Relaxed structures from a DFT study of these cases:
- an O vacancy with added Cl near the interface of amorphous Al2O3 on bixbyite In2O3(001)
- an O vacancy near the interface of amorphous Al2O3 on bixbyite In2O3(001)

They can include metastable forms and reference structures, such as a clean host or a free molecule. Learned potentials proposed many of the starting structures, and made any amorphous part.

A periodic cell (Al44ClIn48O137, charge +1), relaxed in HSE06:
230
Lattice="10.1571 0 0 0 10.1571 0 0 0 26.5713" pbc="T T T"
O 6.443 3.991 0.167
O 1.945 4.497 0.251
O 3.865 9.485 0.351
In 2.681 7.775 0.932
In 7.865 2.686 1.102
In 0.077 4.954 1.055
In 7.597 7.754 1.131
In 0.207 9.834 1.057
In 5.289 0.566 1.228
In 2.701 2.786 1.223
In 5.345 5.431 1.255
O 9.305 1.234 2.093
O 1.189 6.423 2.123
O 6.3 9.086 2.126
O 4.184 4.04 2.226
O 3.997 6.791 2.329
O 1.707 9.16 2.405
O 3.655 1.332 2.54
O 8.736 4.127 2.47
O 6.785 6.339 2.522
O 9.064 8.66 2.463
O 6.492 1.722 2.614
O 1.368 3.621 2.674
In 7.813 0.118 3.3
In 2.64 5.238 3.287
In 0.472 7.749 3.614
In 4.905 2.66 3.728
In 9.966 2.669 3.654
In 5.51 7.754 3.656
In 2.655 0.144 3.968
In 7.786 5.213 4.036
O 1.333 1.686 4.81
O 6.438 3.65 4.805
O 9.106 6.796 4.78
O 3.999 8.718 4.769
O 6.783 9.186 4.838
O 8.726 1.266 4.856
O 3.645 4.111 4.88
O 1.713 6.344 4.86
O 9.191 4.023 5.248
O 6.318 6.422 5.231
O 1.235 9.103 5.19
O 4.092 1.32 5.272
In 0.124 0.49 6.18
In 2.671 2.699 6.178
In 7.771 2.683 6.215
In 5.221 4.837 6.178
In 0.145 5.576 6.193
In 2.63 7.776 6.181
In 7.777 7.78 6.16
In 5.227 9.961 6.19
O 4.045 6.355 7.083
O 6.337 1.337 7.206
O 1.253 4.034 7.184
O 9.18 9.122 7.171
O 1.688 1.287 7.535
O 6.787 4.116 7.545
O 8.73 6.36 7.536
O 9.106 1.722 7.632
O 1.327 6.806 7.631
O 6.427 8.729 7.575
O 3.652 9.143 7.584
O 4.013 3.632 7.657
In 7.754 0.169 8.409
In 2.653 5.2 8.396
In 4.955 7.564 8.506
In 0.48 2.706 8.736
In 9.943 7.782 8.736
In 5.574 2.713 8.766
In 2.619 0.201 9.022
In 7.777 5.246 9.072
O 9.123 3.685 9.848
O 6.425 6.802 9.805
O 4.027 1.695 9.943
O 3.618 6.36 9.899
O 1.368 8.748 9.876
O 8.744 9.224 9.924
O 6.837 1.349 9.969
O 1.699 4.117 9.975
O 1.261 1.354 10.32
O 6.368 4.076 10.299
O 9.204 6.454 10.321
Cl 4.344 9.04 10.461
In 2.683 2.69 11.341
In 7.839 2.77 11.292
In 0.125 4.869 11.293
In 5.234 5.607 11.275
In 2.482 7.616 11.319
In 7.726 7.833 11.274
In 0.139 10.005 11.315
In 5.347 0.84 11.489
O 4.134 4.038 12.177
O 6.372 9.28 12.251
O 9.215 1.391 12.383
O 1.164 6.376 12.413
O 8.766 4.166 12.641
O 6.773 6.428 12.587
O 9.126 8.771 12.633
O 1.694 9.157 12.649
O 1.359 3.638 12.736
O 3.986 6.851 12.663
O 6.528 1.987 12.753
O 3.67 1.349 12.867
In 2.725 5.243 13.422
In 7.756 0.139 13.49
In 10.011 2.745 13.941
In 0.378 7.755 13.852
In 5.514 7.763 13.923
In 4.927 2.774 13.959
In 7.856 5.326 14.155
In 2.572 0.056 14.279
O 3.796 4.245 14.844
O 8.897 6.989 14.874
O 6.989 8.956 14.891
O 4.183 9.061 14.967
O 1.073 1.407 15.07
O 6.717 3.596 15.134
O 8.694 1.143 15.221
O 5.822 1.25 15.224
O 6.102 6.147 15.236
O 9.339 4.175 15.327
O 2.146 6.29 15.265
O 1.115 8.92 15.442
Al 7.264 2.021 15.812
Al 7.995 8.073 15.973
Al 4.794 0.135 16.092
Al 0.002 0.174 16.11
O 3.354 1.165 16.229
Al 6.049 4.776 16.3
Al 3.05 4.926 16.32
O 1.592 3.864 16.415
Al 1.934 2.089 16.73
Al 0.043 4.766 16.731
Al 1.676 7.275 16.706
O 9.147 9.061 16.925
O 4.64 4.116 17.135
O 0.105 6.498 17.196
O 7.483 4.889 17.418
O 7.061 7.597 17.374
O 0.658 1.074 17.534
O 7.312 2.066 17.573
O 5.576 9.895 17.593
O 2.843 6.113 17.663
O 1.467 8.493 18.035
O 9.771 3.931 18.324
Al 8.007 3.472 18.439
Al 7.603 6.329 18.432
Al 9.868 8.146 18.376
O 2.468 2.784 18.46
Al 4.186 3.211 18.575
Al 5.856 8.297 18.597
Al 6.513 0.817 18.729
O 4.144 7.989 18.985
Al 0.77 0.708 19.279
O 5.016 1.816 19.383
Al 1.109 3.588 19.358
Al 3.362 6.219 19.422
O 6.218 6.601 19.421
Al 2.605 8.712 19.367
O 8.915 6.964 19.463
O 6.826 9.413 19.604
O 9.747 9.546 19.608
O 6.935 3.913 19.734
O 4.298 4.571 19.67
O 2.467 0.266 19.766
O 7.724 1.453 20.048
O 0.312 2.194 20.167
O 1.894 4.878 20.26
O 2.116 7.325 20.316
Al 5.949 5.318 20.613
Al 8.244 9.838 20.664
Al 3.938 1.02 20.78
Al 6.494 2.572 20.928
O 4.29 6.264 21.224
Al 8.575 6.788 21.269
Al 3.696 4.246 21.429
O 3.105 2.483 21.512
Al 9.266 2.266 21.56
O 5.537 1.231 21.738
O 7.317 5.681 21.745
Al 1.672 6.164 21.651
O 5.455 3.95 21.799
O 7.904 8.376 21.801
O 3.744 9.5 21.779
O 9.184 0.538 22.016
O 10.062 6.118 22.005
O 7.764 2.947 22.116
Al 3.992 7.723 22.201
O 0.151 3.392 22.495
O 2.498 4.675 22.7
Al 1.827 2.858 22.81
O 1.5 0.977 22.945
O 2.41 7.351 22.873
Al 6.948 4.239 23.093
Al 2.942 0.003 23.205
Al 6.945 8.306 23.34
Al 0.016 0.083 23.402
Al 9.97 4.955 23.4
Al 5.734 1.197 23.482
O 5.228 7.737 23.49
O 0.122 8.579 23.959
O 6.904 10.03 23.978
O 4.115 0.925 24.128
O 6.168 2.735 24.175
O 8.444 4.689 24.169
O 6.133 5.391 24.183
O 7.956 7.403 24.439
Al 1.766 7.71 24.543
O 1.651 3.151 24.591
O 0.867 5.877 24.562
O 2.5 9.361 24.658
O 9.498 1.055 24.782
Al 4.837 6.361 24.894
Al 2.325 4.861 25.139
Al 7.506 5.829 25.241
O 4.107 4.596 25.3
Al 7.932 0.351 25.37
Al 9.46 7.79 25.395
O 3.147 6.827 25.466
Al 0.469 2.256 25.571
Al 5.263 3.278 25.577
Al 3.228 0.481 25.748
O 6.032 6.727 26.296
O 0.884 8.086 26.331
O 8.62 9.155 26.316
O 4.215 2.01 26.434
O 1.589 1.178 26.534
O 6.951 1.157 26.523
O 8.796 6.352 26.539
O 9.582 3.219 26.559
